Relaxed structures from a DFT study of Pt on Si's site at the 30° Shockley partial in Si (Fd-3m)

They can include metastable forms and reference structures, such as a clean host or a free molecule. Learned potentials proposed many of the starting structures, and made any amorphous part.

The defect in the perfect supercell (PtSi575), relaxed in r2SCAN:
576
Lattice="20.0042 -18.8602 0 20.0042 18.8602 0 0 0 15.3993" pbc="T T T"
Si 11.115 -10.216 -0.001
Si 13.338 -9.431 -0.001
Si 13.336 -7.073 0
Si 8.892 -6.285 0.001
Si 15.559 -6.288 -0.001
Si 8.889 -3.928 0
Si 15.557 -3.93 0
Si 4.443 -3.14 0.001
Si 11.112 -3.142 0
Si 17.779 -3.146 -0.001
Si 4.445 -0.783 0
Si 11.112 -0.785 0.001
Si 17.78 -0.789 0.001
Si 6.667 0.005 -0.001
Si 13.335 0 0.001
Si 20.002 -0.002 0
Si 6.671 2.363 -0.001
Si 13.337 2.358 0.003
Si 20.005 2.355 0.003
Si 15.563 3.133 0.006
Si 22.226 3.144 0.001
Si 8.893 3.151 -0.001
Si 8.9 5.511 -0.001
Si 15.569 5.486 0.014
Si 22.229 5.501 0.004
Si 28.894 5.505 -0.001
Si 17.789 6.278 0.009
Si 24.451 6.289 0.001
Si 17.795 8.634 0.014
Si 24.452 8.646 0.003
Si 20.014 9.427 0.008
Si 26.674 9.432 0.001
Si 20.017 11.784 0.012
Si 26.674 11.79 0.002
Si 15.628 12.538 0.042
Si 22.235 12.574 0.005
Si 22.225 14.932 0.002
Si 13.398 9.336 0.057
Si 18.891 -15.72 1.923
Si 18.895 -13.362 1.923
Si 25.565 -13.356 1.923
Si 14.448 -12.577 1.923
Si 21.118 -12.574 1.923
Si 14.449 -10.219 1.923
Si 21.121 -10.217 1.921
Si 27.794 -10.21 1.92
Si 10.004 -9.43 1.925
Si 16.672 -9.433 1.923
Si 23.346 -9.428 1.92
Si 10.002 -7.072 1.925
Si 16.67 -7.075 1.924
Si 23.345 -7.071 1.917
Si 30.028 -7.067 1.894
Si 12.225 -6.287 1.925
Si 18.893 -6.289 1.923
Si 25.57 -6.281 1.915
Si 32.261 -6.314 1.853
Si 32.228 -3.953 1.882
Si 5.555 -3.926 1.926
Si 12.222 -3.929 1.925
Si 18.89 -3.932 1.924
Si 25.552 -3.925 1.92
Si 34.446 -3.157 1.914
Si 7.777 -3.141 1.925
Si 14.445 -3.144 1.925
Si 21.111 -3.144 1.923
Si 27.768 -3.132 1.924
Si 1.107 -0.787 1.923
Si 7.778 -0.783 1.925
Si 14.445 -0.786 1.926
Si 21.113 -0.787 1.924
Si 27.776 -0.777 1.92
Si 34.447 -0.798 1.917
Si 3.33 0.001 1.924
Si 10 0.003 1.925
Si 16.669 -0.005 1.927
Si 23.334 0.002 1.923
Si 30 0 1.917
Si 36.669 -0.008 1.921
Si 3.334 2.359 1.923
Si 10.002 2.361 1.925
Si 16.672 2.351 1.933
Si 23.336 2.359 1.925
Si 30.004 2.358 1.919
Si 36.672 2.351 1.922
Si 5.557 3.147 1.924
Si 12.224 3.147 1.926
Si 18.894 3.139 1.929
Si 25.558 3.148 1.923
Si 32.228 3.138 1.92
Si 12.229 5.505 1.927
Si 18.898 5.496 1.934
Si 25.561 5.504 1.926
Si 32.23 5.497 1.922
Si 7.784 6.292 1.923
Si 21.119 6.286 1.93
Si 27.784 6.29 1.924
Si 21.122 8.643 1.934
Si 27.785 8.647 1.926
Si 10.014 9.436 1.918
Si 16.691 9.414 1.946
Si 23.342 9.432 1.929
Si 23.343 11.789 1.932
Si 18.925 12.568 1.948
Si 25.563 12.577 1.927
Si 18.884 14.925 1.923
Si 21.107 15.716 1.924
Si 14.467 6.243 1.956
Si 14.486 8.584 1.98
Si 16.719 11.771 1.966
Si 20.003 -16.504 3.848
Si 22.226 -15.717 3.849
Si 15.56 -13.363 3.847
Si 22.23 -13.359 3.848
Si 17.783 -12.576 3.848
Si 24.453 -12.572 3.848
Si 11.116 -10.217 3.849
Si 17.785 -10.218 3.847
Si 24.456 -10.214 3.846
Si 13.338 -9.432 3.849
Si 20.008 -9.432 3.847
Si 26.679 -9.427 3.845
Si 13.336 -7.074 3.849
Si 20.008 -7.075 3.846
Si 26.684 -7.07 3.837
Si 15.558 -6.288 3.848
Si 22.231 -6.287 3.844
Si 28.911 -6.286 3.826
Si 15.555 -3.93 3.849
Si 22.223 -3.93 3.846
Si 28.895 -3.929 3.834
Si 35.558 -3.936 3.845
Si 31.122 -3.16 3.819
Si 17.778 -3.146 3.849
Si 24.443 -3.142 3.845
Si 4.443 -0.784 3.85
Si 24.446 -0.784 3.846
Si 31.118 -0.798 3.833
Si 37.782 -0.79 3.847
Si 6.666 0.003 3.85
Si 20.001 -0.002 3.849
Si 26.667 0.006 3.845
Si 33.339 -0.007 3.842
Si 6.668 2.36 3.849
Si 26.67 2.362 3.847
Si 33.34 2.351 3.845
Si 28.894 3.144 3.845
Si 35.562 3.139 3.847
Si 8.894 5.505 3.849
Si 28.896 5.502 3.847
Si 31.119 6.285 3.847
Si 11.119 8.648 3.849
Si 13.342 11.782 3.834
Si 17.776 15.712 3.849
Si 20.001 18.858 3.849
Si 8.891 -6.285 3.851
Si 8.889 -3.927 3.85
Si 4.441 -3.141 3.85
Si 11.111 -3.142 3.85
Si 11.111 -0.784 3.85
Si 17.779 -0.789 3.852
Si 13.334 0.001 3.851
Si 13.335 2.358 3.853
Si 20.004 2.355 3.853
Si 8.891 3.147 3.85
Si 15.564 3.125 3.866
Si 22.225 3.145 3.85
Si 15.572 5.476 3.878
Si 22.229 5.502 3.854
Si 11.117 6.29 3.852
Si 17.789 6.277 3.863
Si 24.45 6.291 3.85
Si 17.796 8.634 3.869
Si 24.452 8.648 3.853
Si 13.345 9.423 3.863
Si 20.015 9.427 3.863
Si 26.674 9.435 3.85
Si 20.023 11.785 3.872
Si 26.673 11.792 3.853
Si 15.565 12.566 3.86
Si 22.239 12.575 3.862
Si 22.222 14.932 3.851
Si 18.892 -15.719 5.773
Si 18.894 -13.361 5.773
Si 25.563 -13.357 5.774
Si 14.449 -12.576 5.772
Si 21.118 -12.574 5.773
Si 14.45 -10.218 5.773
Si 21.12 -10.217 5.772
Si 27.789 -10.212 5.773
Si 10.005 -9.429 5.774
Si 16.673 -9.433 5.773
Si 23.343 -9.43 5.771
Si 10.004 -7.072 5.775
Si 16.67 -7.075 5.772
Si 23.344 -7.072 5.768
Si 30.011 -7.069 5.763
Si 12.226 -6.286 5.774
Si 18.892 -6.29 5.769
Si 25.568 -6.286 5.763
Si 32.235 -6.291 5.781
Si 5.553 -3.926 5.776
Si 12.223 -3.929 5.775
Si 18.888 -3.933 5.772
Si 25.559 -3.928 5.765
Si 32.225 -3.934 5.758
Si 7.777 -3.141 5.775
Si 14.445 -3.144 5.775
Si 21.108 -3.145 5.769
Si 27.782 -3.142 5.761
Si 34.448 -3.149 5.771
Si 1.108 -0.786 5.775
Si 7.777 -0.783 5.775
Si 14.445 -0.786 5.777
Si 21.112 -0.787 5.772
Si 27.782 -0.784 5.765
Si 34.449 -0.791 5.77
Si 3.331 0.001 5.775
Si 10 0.003 5.776
Si 16.67 -0.008 5.781
Si 23.332 0.003 5.769
Si 30.007 -0.006 5.76
Si 36.671 -0.004 5.773
Si 16.674 2.346 5.788
Si 3.333 2.358 5.774
Si 10.001 2.361 5.776
Si 23.336 2.36 5.773
Si 30.006 2.354 5.766
Si 36.673 2.354 5.773
Si 5.556 3.146 5.775
Si 12.224 3.146 5.778
Si 18.894 3.139 5.781
Si 32.229 3.14 5.77
Si 25.557 3.15 5.769
Si 12.226 5.504 5.779
Si 18.898 5.495 5.786
Si 25.561 5.506 5.773
Si 32.23 5.498 5.772
Si 7.782 6.29 5.774
Si 14.449 6.287 5.788
Si 21.119 6.286 5.782
Si 27.783 6.294 5.769
Si 14.449 8.648 5.796
Si 21.123 8.643 5.785
Si 27.786 8.65 5.773
Si 10.008 9.434 5.774
Si 16.673 9.428 5.787
Si 23.343 9.432 5.781
Si 16.665 11.785 5.793
Si 23.344 11.79 5.786
Si 18.89 12.572 5.787
Si 25.565 12.577 5.781
Si 18.888 14.929 5.777
Si 21.111 15.716 5.777
Si 20.003 -16.504 7.699
Si 22.226 -15.717 7.699
Si 15.56 -13.362 7.698
Si 22.229 -13.359 7.699
Si 17.783 -12.576 7.698
Si 24.452 -12.572 7.699
Si 11.116 -10.216 7.698
Si 17.784 -10.218 7.698
Si 24.454 -10.214 7.697
Si 13.339 -9.431 7.698
Si 20.008 -9.432 7.698
Si 26.677 -9.426 7.698
Si 13.337 -7.074 7.699
Si 20.002 -7.075 7.694
Si 26.676 -7.069 7.691
Si 8.894 -6.285 7.701
Si 15.56 -6.289 7.698
Si 22.222 -6.287 7.688
Si 28.9 -6.282 7.69
Si 8.889 -3.927 7.7
Si 15.556 -3.931 7.699
Si 22.219 -3.93 7.691
Si 28.889 -3.925 7.688
Si 35.555 -3.931 7.703
Si 4.441 -3.142 7.702
Si 11.112 -3.141 7.7
Si 17.78 -3.149 7.699
Si 24.438 -3.139 7.684
Si 31.114 -3.148 7.685
Si 4.442 -0.784 7.701
Si 11.111 -0.783 7.701
Si 17.782 -0.794 7.702
Si 24.443 -0.782 7.691
Si 31.114 -0.787 7.688
Si 37.781 -0.789 7.7
Si 6.666 0.003 7.7
Si 13.334 0.002 7.702
Si 20.003 -0.003 7.699
Si 26.663 0.01 7.684
Si 33.337 -0.004 7.695
Si 6.668 2.36 7.7
Si 13.335 2.36 7.704
Si 20.006 2.353 7.702
Si 26.668 2.366 7.691
Si 33.339 2.354 7.696
Si 8.89 3.148 7.701
Si 15.558 3.143 7.707
Si 22.227 3.143 7.7
Si 35.562 3.14 7.698
Si 28.89 3.156 7.683
Si 8.893 5.506 7.701
Si 15.56 5.503 7.712
Si 22.231 5.5 7.703
Si 28.894 5.51 7.691
Si 11.115 6.293 7.705
Si 17.784 6.285 7.708
Si 24.452 6.29 7.7
Si 31.12 6.286 7.697
Si 17.785 8.642 7.711
Si 24.455 8.646 7.703
Si 11.114 8.651 7.706
Si 13.337 9.437 7.724
Si 20.007 9.43 7.708
Si 26.676 9.433 7.7
Si 13.328 11.794 7.743
Si 19.998 11.787 7.712
Si 26.677 11.79 7.703
Si 15.552 12.571 7.722
Si 22.223 12.575 7.707
Si 22.222 14.932 7.703
Si 17.775 15.714 7.702
Si 20 18.858 7.7
Si 18.891 -15.719 9.624
Si 18.894 -13.361 9.624
Si 25.564 -13.355 9.625
Si 14.449 -12.576 9.623
Si 21.118 -12.574 9.624
Si 14.45 -10.218 9.623
Si 21.12 -10.217 9.624
Si 27.79 -10.209 9.625
Si 10.005 -9.43 9.624
Si 16.672 -9.432 9.623
Si 23.343 -9.428 9.623
Si 30.012 -9.418 9.632
Si 10.005 -7.072 9.625
Si 16.671 -7.075 9.623
Si 23.329 -7.071 9.614
Si 30.002 -7.059 9.626
Si 12.227 -6.287 9.624
Si 18.894 -6.29 9.622
Si 25.545 -6.279 9.604
Si 5.555 -3.926 9.626
Si 12.223 -3.929 9.624
Si 18.891 -3.933 9.623
Si 25.541 -3.922 9.608
Si 32.214 -3.924 9.623
Si 7.778 -3.14 9.625
Si 14.446 -3.144 9.624
Si 21.112 -3.145 9.62
Si 27.754 -3.122 9.594
Si 34.441 -3.149 9.627
Si 1.106 -0.787 9.626
Si 7.778 -0.782 9.625
Si 14.446 -0.786 9.625
Si 21.113 -0.788 9.623
Si 27.77 -0.768 9.607
Si 34.446 -0.791 9.622
Si 3.33 0.001 9.626
Si 10.001 0.004 9.626
Si 16.67 -0.005 9.625
Si 23.334 0.001 9.619
Si 29.987 0.03 9.592
Si 36.669 -0.005 9.625
Si 3.333 2.359 9.625
Si 10.002 2.363 9.627
Si 16.672 2.352 9.627
Si 23.338 2.358 9.623
Si 29.997 2.379 9.607
Si 36.672 2.354 9.623
Si 5.556 3.147 9.625
Si 12.225 3.149 9.629
Si 18.894 3.14 9.626
Si 25.559 3.147 9.62
Si 32.227 3.142 9.62
Si 12.226 5.508 9.632
Si 18.898 5.497 9.629
Si 25.562 5.504 9.624
Si 32.23 5.5 9.622
Si 7.783 6.293 9.626
Si 14.449 6.289 9.64
Si 21.119 6.285 9.627
Si 27.785 6.29 9.621
Si 21.121 8.643 9.629
Si 27.787 8.647 9.624
Si 14.452 8.651 9.646
Si 16.675 9.426 9.639
Si 23.342 9.432 9.627
Si 16.658 11.781 9.647
Si 23.342 11.789 9.627
Si 18.885 12.572 9.641
Si 25.564 12.576 9.626
Si 18.883 14.928 9.631
Si 21.108 15.716 9.628
Si 32.225 -6.282 9.712
Si 20.002 -16.506 11.55
Si 15.559 -13.363 11.549
Si 22.23 -13.359 11.55
Si 17.782 -12.576 11.549
Si 24.454 -12.568 11.55
Si 11.116 -10.216 11.549
Si 17.784 -10.219 11.549
Si 24.459 -10.211 11.55
Si 13.338 -9.431 11.549
Si 20.007 -9.432 11.548
Si 26.683 -9.417 11.549
Si 13.337 -7.073 11.549
Si 20.004 -7.075 11.547
Si 26.644 -7.062 11.531
Si 8.892 -6.285 11.55
Si 15.56 -6.288 11.548
Si 22.225 -6.286 11.544
Si 28.851 -6.247 11.516
Si 8.889 -3.928 11.55
Si 15.557 -3.93 11.549
Si 22.221 -3.929 11.545
Si 28.852 -3.894 11.516
Si 11.112 -3.142 11.549
Si 17.78 -3.146 11.548
Si 24.44 -3.139 11.54
Si 31.053 -3.07 11.49
Si 17.781 -0.789 11.549
Si 24.444 -0.782 11.544
Si 31.09 -0.73 11.517
Si 20.003 -0.002 11.548
Si 26.664 0.008 11.54
Si 33.33 -0.005 11.544
Si 26.668 2.364 11.545
Si 33.339 2.354 11.547
Si 22.227 3.143 11.549
Si 28.891 3.149 11.542
Si 35.56 3.139 11.548
Si 28.895 5.505 11.547
Si 24.451 6.289 11.549
Si 31.119 6.286 11.547
Si 26.675 9.432 11.549
Si 22.226 -15.716 11.55
Si 35.544 -3.943 11.557
Si 4.443 -3.141 11.551
Si 4.444 -0.783 11.55
Si 11.112 -0.784 11.55
Si 37.777 -0.795 11.551
Si 6.667 0.005 11.55
Si 13.335 0 11.55
Si 6.67 2.363 11.55
Si 13.336 2.358 11.552
Si 20.005 2.355 11.551
Si 15.562 3.134 11.552
Si 8.892 3.151 11.552
Si 8.897 5.511 11.552
Si 15.567 5.489 11.554
Si 22.23 5.501 11.552
Si 11.118 6.299 11.557
Si 17.788 6.28 11.555
Si 17.792 8.636 11.558
Si 24.453 8.646 11.551
Si 11.124 8.661 11.559
Si 13.35 9.43 11.594
Si 20.012 9.427 11.555
Si 20.014 11.784 11.555
Si 26.674 11.79 11.55
Si 15.554 12.562 11.595
Si 22.233 12.575 11.552
Si 22.224 14.932 11.552
Si 17.766 15.708 11.556
Si 19.997 18.856 11.551
Si 13.321 11.787 11.687
Si 30.039 -6.924 13.406
Si 32.067 -3.948 13.377
Si 18.882 -15.73 13.473
Si 18.889 -13.369 13.473
Si 25.578 -13.338 13.474
Si 14.448 -12.576 13.473
Si 21.114 -12.578 13.473
Si 14.449 -10.218 13.473
Si 21.117 -10.219 13.473
Si 27.828 -10.164 13.472
Si 10.004 -9.43 13.474
Si 16.672 -9.432 13.473
Si 23.341 -9.429 13.472
Si 30.068 -9.329 13.472
Si 10.003 -7.072 13.475
Si 16.67 -7.074 13.473
Si 23.334 -7.071 13.471
Si 12.225 -6.287 13.474
Si 18.893 -6.289 13.473
Si 25.554 -6.279 13.466
Si 5.555 -3.927 13.475
Si 12.223 -3.929 13.474
Si 18.89 -3.931 13.473
Si 25.548 -3.922 13.467
Si 34.367 -3.225 13.465
Si 7.778 -3.141 13.475
Si 14.446 -3.144 13.474
Si 21.111 -3.144 13.471
Si 27.765 -3.129 13.462
Si 1.11 -0.785 13.474
Si 7.778 -0.783 13.475
Si 14.446 -0.786 13.475
Si 21.113 -0.787 13.473
Si 27.771 -0.774 13.466
Si 34.414 -0.837 13.469
Si 3.334 0.006 13.475
Si 10.001 0.002 13.475
Si 16.67 -0.005 13.475
Si 23.334 0.002 13.471
Si 29.993 0.012 13.464
Si 36.646 -0.031 13.472
Si 36.66 2.336 13.472
Si 3.34 2.366 13.474
Si 10.003 2.36 13.475
Si 16.673 2.351 13.478
Si 23.337 2.359 13.474
Si 30 2.367 13.47
Si 12.226 3.145 13.477
Si 18.895 3.139 13.477
Si 25.558 3.148 13.472
Si 32.226 3.142 13.471
Si 5.565 3.159 13.474
Si 12.23 5.503 13.478
Si 18.898 5.496 13.48
Si 25.561 5.504 13.474
Si 32.229 5.5 13.472
Si 7.803 6.322 13.475
Si 14.462 6.263 13.482
Si 21.119 6.285 13.478
Si 27.784 6.29 13.473
Si 14.474 8.612 13.495
Si 21.122 8.642 13.48
Si 27.785 8.647 13.475
Si 16.688 9.416 13.486
Si 23.343 9.431 13.477
Si 16.701 11.772 13.495
Si 23.342 11.788 13.478
Si 18.913 12.568 13.482
Si 25.564 12.575 13.476
Si 18.889 14.926 13.477
Si 21.112 15.717 13.476
Pt 32.27 -6.261 13.615
Si 20.001 -16.508 15.397
Si 22.225 -15.717 15.398
Si 15.559 -13.365 15.397
Si 22.231 -13.359 15.397
Si 17.782 -12.577 15.398
Si 24.455 -12.568 15.397
Si 17.783 -10.219 15.397
Si 24.46 -10.211 15.394
Si 20.006 -9.432 15.397
Si 26.686 -9.419 15.393
Si 20.004 -7.075 15.398
Si 26.681 -7.064 15.382
Si 22.225 -6.286 15.396
Si 28.908 -6.256 15.379
Si 35.535 -3.965 15.387
Si 22.221 -3.929 15.396
Si 28.868 -3.906 15.395
Si 24.441 -3.139 15.395
Si 31.09 -3.142 15.375
Si 24.444 -0.782 15.396
Si 31.107 -0.78 15.385
Si 37.775 -0.8 15.395
Si 26.665 0.007 15.395
Si 33.332 -0.011 15.392
Si 33.338 2.35 15.393
Si 26.668 2.364 15.397
Si 28.891 3.149 15.397
Si 35.559 3.137 15.396
Si 11.12 6.303 15.398
Si 31.118 6.286 15.398
Si 11.138 8.666 15.395
Si 13.473 11.647 15.378
Si 17.757 15.701 15.393
Si 19.995 18.854 15.397
